Relaxed structures: AgCd2AlSe4

Films of AgCd2AlSe4 with (100) faces were cut to different thicknesses. Each has the bulk's composition, and bare surfaces. Indices refer to the conventional cell of the ordered crystal (I-42m). On the tetragonal axes of the simpler crystal in which Al and Ag aren't told apart, (100) is of the type {110}. The in-plane lattice was held at the bulk's, and all atoms relaxed.

The (100) surface of AgCd2AlSe4 (I-42m), 6.0 Å film, relaxed in HSE06:
16
Lattice="11.6067 0 0 0 6.086 0 0 0 18.8144" pbc="T T F"
Se 10.233 1.765 6.329
Se 1.373 4.321 6.329
Al 0 3.043 7.701
Cd 9.422 0.189 8.056
Cd 2.185 5.897 8.056
Ag 5.803 3.043 8.552
Se 7.218 1.154 9.397
Se 1.414 1.889 9.418
Se 10.193 4.197 9.418
Se 4.389 4.932 9.397
Ag 0 0 10.263
Cd 3.618 2.854 10.758
Cd 7.988 3.232 10.758
Al 5.803 0 11.114
Se 4.43 1.278 12.485
Se 7.177 4.808 12.485

The (100) surface of AgCd2AlSe4 (I-42m), 6.0 Å film, relaxed in PBEsol:
16
Lattice="11.5845 0 0 0 5.9965 0 0 0 18.8144" pbc="T T F"
Se 10.226 1.719 6.323
Se 1.358 4.277 6.323
Al 0 2.998 7.714
Cd 9.464 0.174 8.079
Cd 2.12 5.823 8.079
Ag 5.792 2.998 8.683
Se 7.217 1.101 9.354
Se 4.368 4.896 9.354
Se 1.424 1.898 9.46
Se 10.16 4.099 9.46
Ag 0 0 10.131
Cd 3.672 2.824 10.735
Cd 7.912 3.172 10.735
Al 5.792 0 11.1
Se 4.434 1.279 12.492
Se 7.151 4.718 12.492

The (100) surface of AgCd2AlSe4 (I-42m), 6.0 Å film, relaxed in r2SCAN:
16
Lattice="11.5702 0 0 0 6.0754 0 0 0 18.8144" pbc="T T F"
Se 10.21 1.749 6.308
Se 1.36 4.327 6.308
Al 0 3.038 7.681
Cd 9.415 0.183 8.05
Cd 2.155 5.892 8.05
Ag 5.785 3.038 8.666
Se 7.209 1.125 9.404
Se 1.424 1.913 9.411
Se 10.146 4.163 9.411
Se 4.361 4.95 9.404
Ag 0 0 10.148
Cd 3.63 2.855 10.765
Cd 7.94 3.221 10.765
Al 5.785 0 11.133
Se 4.425 1.289 12.506
Se 7.145 4.786 12.506

The (100) surface of AgCd2AlSe4 (I-42m), 9.0 Å film, relaxed in HSE06:
24
Lattice="11.6067 0 0 0 6.086 0 0 0 21.813" pbc="T T F"
Se 10.121 1.896 6.229
Se 1.485 4.19 6.229
Al 0 3.043 7.614
Cd 9.494 0.218 7.912
Cd 2.112 5.868 7.912
Ag 5.803 3.043 8.822
Se 1.287 1.735 9.295
Se 10.32 4.351 9.295
Se 7.31 1.202 9.463
Se 4.297 4.884 9.463
Ag 0 0 10.906
Al 5.803 0 10.906
Cd 2.971 3.043 10.906
Cd 8.636 3.043 10.906
Se 4.297 1.202 12.35
Se 7.31 4.884 12.35
Se 10.32 1.735 12.518
Se 1.287 4.351 12.518
Ag 5.803 3.043 12.991
Cd 2.112 0.218 13.901
Cd 9.494 5.868 13.901
Al 0 3.043 14.199
Se 1.485 1.896 15.584
Se 10.121 4.19 15.584

The (100) surface of AgCd2AlSe4 (I-42m), 9.0 Å film, relaxed in PBEsol:
24
Lattice="11.5845 0 0 0 5.9965 0 0 0 21.813" pbc="T T F"
Se 10.11 1.867 6.268
Se 1.475 4.13 6.268
Al 0 2.998 7.68
Cd 9.563 0.202 7.964
Cd 2.021 5.795 7.964
Ag 5.792 2.998 9.051
Se 7.313 1.149 9.425
Se 1.29 1.725 9.386
Se 10.294 4.272 9.386
Se 4.272 4.848 9.425
Ag 0 0 10.906
Al 5.792 0 10.906
Cd 3.074 2.998 10.906
Cd 8.511 2.998 10.906
Se 4.272 1.149 12.388
Se 10.294 1.725 12.427
Se 1.29 4.272 12.427
Se 7.313 4.848 12.388
Ag 5.792 2.998 12.762
Cd 2.021 0.202 13.849
Cd 9.563 5.795 13.849
Al 0 2.998 14.132
Se 1.475 1.867 15.545
Se 10.11 4.13 15.545

The (100) surface of AgCd2AlSe4 (I-42m), 9.0 Å film, relaxed in r2SCAN:
24
Lattice="11.5702 0 0 0 6.0754 0 0 0 21.813" pbc="T T F"
Se 10.096 1.888 6.229
Se 1.475 4.187 6.229
Al 0 3.038 7.621
Cd 9.502 0.211 7.919
Cd 2.068 5.864 7.919
Ag 5.785 3.038 8.94
Se 1.284 1.743 9.314
Se 10.286 4.333 9.314
Se 7.297 1.177 9.449
Se 4.274 4.898 9.449
Ag 0 0 10.906
Al 5.785 0 10.906
Cd 2.999 3.038 10.906
Cd 8.571 3.038 10.906
Se 4.274 1.177 12.364
Se 7.297 4.898 12.364
Se 10.286 1.743 12.499
Se 1.284 4.333 12.499
Ag 5.785 3.038 12.873
Cd 2.068 0.211 13.894
Cd 9.502 5.864 13.894
Al 0 3.038 14.192
Se 1.475 1.888 15.584
Se 10.096 4.187 15.584

The (100) surface of AgCd2AlSe4 (I-42m), 12.0 Å film, relaxed in HSE06:
32
Lattice="11.6067 0 0 0 6.086 0 0 0 24.8115" pbc="T T F"
Se 10.126 1.881 6.196
Se 1.481 4.205 6.196
Al 0 3.043 7.57
Cd 9.469 0.222 7.892
Cd 2.137 5.864 7.892
Ag 5.803 3.043 8.88
Se 1.284 1.743 9.258
Se 10.323 4.343 9.258
Se 7.315 1.171 9.456
Se 4.291 4.915 9.456
Ag 0 0 10.824
Al 5.803 0 10.924
Cd 8.676 3.013 10.865
Cd 2.931 3.073 10.865
Se 4.456 1.437 12.296
Se 7.151 4.649 12.296
Se 10.259 1.606 12.515
Se 1.347 4.48 12.515
Cd 2.873 0.03 13.946
Al 0 3.043 13.887
Cd 8.734 6.056 13.946
Ag 5.803 3.043 13.988
Se 1.512 1.872 15.355
Se 10.095 4.214 15.355
Se 7.088 1.3 15.553
Se 4.519 4.787 15.553
Ag 0 0 15.931
Cd 3.666 2.821 16.92
Cd 7.941 3.265 16.92
Al 5.803 0 17.242
Se 4.323 1.162 18.615
Se 7.284 4.924 18.615

The (100) surface of AgCd2AlSe4 (I-42m), 12.0 Å film, relaxed in PBEsol:
32
Lattice="11.5845 0 0 0 5.9965 0 0 0 24.8115" pbc="T T F"
Se 10.109 1.835 6.238
Se 1.475 4.161 6.238
Al 0 2.998 7.617
Cd 9.518 0.228 7.981
Cd 2.067 5.768 7.981
Ag 5.792 2.998 9.143
Se 1.299 1.749 9.333
Se 10.285 4.248 9.333
Se 7.307 1.116 9.476
Se 4.277 4.881 9.476
Ag 0 0 10.752
Cd 2.993 3.043 10.898
Cd 8.592 2.953 10.898
Al 5.792 0 10.987
Se 4.462 1.451 12.374
Se 10.254 1.548 12.438
Se 1.33 4.449 12.438
Se 7.122 4.546 12.374
Al 0 2.998 13.824
Cd 2.8 0.045 13.914
Cd 8.785 5.951 13.914
Ag 5.792 2.998 14.06
Se 1.515 1.883 15.336
Se 10.07 4.114 15.336
Se 7.091 1.249 15.479
Se 4.493 4.747 15.479
Ag 0 0 15.668
Cd 3.725 2.77 16.83
Cd 7.859 3.227 16.83
Al 5.792 0 17.195
Se 4.317 1.163 18.574
Se 7.268 4.833 18.574

The (100) surface of AgCd2AlSe4 (I-42m), 12.0 Å film, relaxed in r2SCAN:
32
Lattice="11.5702 0 0 0 6.0754 0 0 0 24.8115" pbc="T T F"
Se 10.105 1.86 6.19
Se 1.465 4.215 6.19
Al 0 3.038 7.563
Cd 9.467 0.224 7.909
Cd 2.103 5.851 7.909
Ag 5.785 3.038 9.011
Se 1.296 1.763 9.262
Se 10.274 4.312 9.262
Se 7.299 1.144 9.463
Se 4.272 4.932 9.463
Ag 0 0 10.759
Al 5.785 0 10.947
Cd 8.623 2.999 10.878
Cd 2.948 3.076 10.878
Se 4.458 1.45 12.324
Se 7.113 4.626 12.324
Se 10.243 1.588 12.487
Se 1.327 4.487 12.487
Cd 2.837 0.039 13.934
Al 0 3.038 13.865
Cd 8.733 6.037 13.934
Ag 5.785 3.038 14.053
Se 1.513 1.894 15.349
Se 10.057 4.181 15.349
Se 7.081 1.275 15.549
Se 4.489 4.801 15.549
Ag 0 0 15.801
Cd 3.682 2.813 16.903
Cd 7.888 3.262 16.903
Al 5.785 0 17.249
Se 4.32 1.178 18.622
Se 7.25 4.898 18.622

The (100) surface of AgCd2AlSe4 (I-42m), 15.0 Å film, relaxed in HSE06:
40
Lattice="11.6067 0 0 0 6.086 0 0 0 27.8101" pbc="T T F"
Se 10.112 1.902 6.184
Se 1.494 4.184 6.184
Al 0 3.043 7.562
Cd 9.482 0.222 7.868
Cd 2.125 5.864 7.868
Ag 5.803 3.043 8.839
Se 1.261 1.722 9.253
Se 10.346 4.364 9.253
Se 7.317 1.175 9.42
Se 4.29 4.911 9.42
Cd 8.678 3.024 10.823
Cd 2.928 3.062 10.823
Ag 0 0 10.892
Al 5.803 0 10.88
Se 4.459 1.426 12.26
Se 7.148 4.66 12.26
Se 10.232 1.651 12.509
Se 1.375 4.435 12.509
Cd 2.906 0 13.905
Cd 8.7 0 13.905
Al 0 3.043 13.905
Ag 5.803 3.043 13.905
Se 1.375 1.651 15.302
Se 10.232 4.435 15.302
Se 7.148 1.426 15.55
Se 4.459 4.66 15.55
Ag 0 0 16.918
Al 5.803 0 16.93
Cd 2.928 3.024 16.987
Cd 8.678 3.062 16.987
Se 4.29 1.175 18.39
Se 7.317 4.911 18.39
Se 10.346 1.722 18.557
Se 1.261 4.364 18.557
Ag 5.803 3.043 18.971
Cd 2.125 0.222 19.942
Cd 9.482 5.864 19.942
Al 0 3.043 20.248
Se 1.494 1.902 21.626
Se 10.112 4.184 21.626

The (100) surface of AgCd2AlSe4 (I-42m), 15.0 Å film, relaxed in PBEsol:
40
Lattice="11.5845 0 0 0 5.9965 0 0 0 27.8101" pbc="T T F"
Se 10.085 1.878 6.255
Se 1.5 4.118 6.255
Al 0 2.998 7.648
Cd 9.533 0.219 7.962
Cd 2.052 5.777 7.962
Ag 5.792 2.998 9.1
Se 7.315 1.127 9.442
Se 1.25 1.705 9.366
Se 10.334 4.292 9.366
Se 4.269 4.87 9.442
Ag 0 0 10.925
Al 5.792 0 10.933
Cd 2.969 3.038 10.859
Cd 8.616 2.959 10.859
Se 4.451 1.428 12.321
Se 7.133 4.568 12.321
Se 10.216 1.607 12.493
Se 1.369 4.39 12.493
Cd 2.883 0 13.905
Cd 8.702 0 13.905
Al 0 2.998 13.905
Ag 5.792 2.998 13.905
Se 1.369 1.607 15.317
Se 10.216 4.39 15.317
Se 7.133 1.428 15.489
Se 4.451 4.568 15.489
Ag 0 0 16.885
Al 5.792 0 16.877
Cd 2.969 2.959 16.951
Cd 8.616 3.038 16.951
Se 4.269 1.127 18.369
Se 10.334 1.705 18.444
Se 1.25 4.292 18.444
Se 7.315 4.87 18.369
Ag 5.792 2.998 18.71
Cd 2.052 0.219 19.848
Cd 9.533 5.777 19.848
Al 0 2.998 20.162
Se 1.5 1.878 21.555
Se 10.085 4.118 21.555

The (100) surface of AgCd2AlSe4 (I-42m), 15.0 Å film, relaxed in r2SCAN:
40
Lattice="11.5702 0 0 0 6.0754 0 0 0 27.8101" pbc="T T F"
Se 10.082 1.894 6.184
Se 1.488 4.181 6.184
Al 0 3.038 7.564
Cd 9.482 0.221 7.88
Cd 2.088 5.855 7.88
Ag 5.785 3.038 8.959
Se 1.255 1.728 9.268
Se 10.316 4.347 9.268
Se 7.302 1.151 9.418
Se 4.268 4.924 9.418
Cd 8.636 3.009 10.824
Cd 2.934 3.066 10.824
Ag 0 0 10.884
Al 5.785 0 10.89
Se 4.448 1.429 12.271
Se 7.122 4.646 12.271
Se 10.204 1.645 12.503
Se 1.366 4.431 12.503
Cd 2.891 0 13.905
Cd 8.679 0 13.905
Al 0 3.038 13.905
Ag 5.785 3.038 13.905
Se 1.366 1.645 15.307
Se 10.204 4.431 15.307
Se 7.122 1.429 15.539
Se 4.448 4.646 15.539
Ag 0 0 16.926
Al 5.785 0 16.92
Cd 2.934 3.009 16.986
Cd 8.636 3.066 16.986
Se 4.268 1.151 18.392
Se 7.302 4.924 18.392
Se 10.316 1.728 18.542
Se 1.255 4.347 18.542
Ag 5.785 3.038 18.851
Cd 2.088 0.221 19.93
Cd 9.482 5.855 19.93
Al 0 3.038 20.246
Se 1.488 1.894 21.626
Se 10.082 4.181 21.626
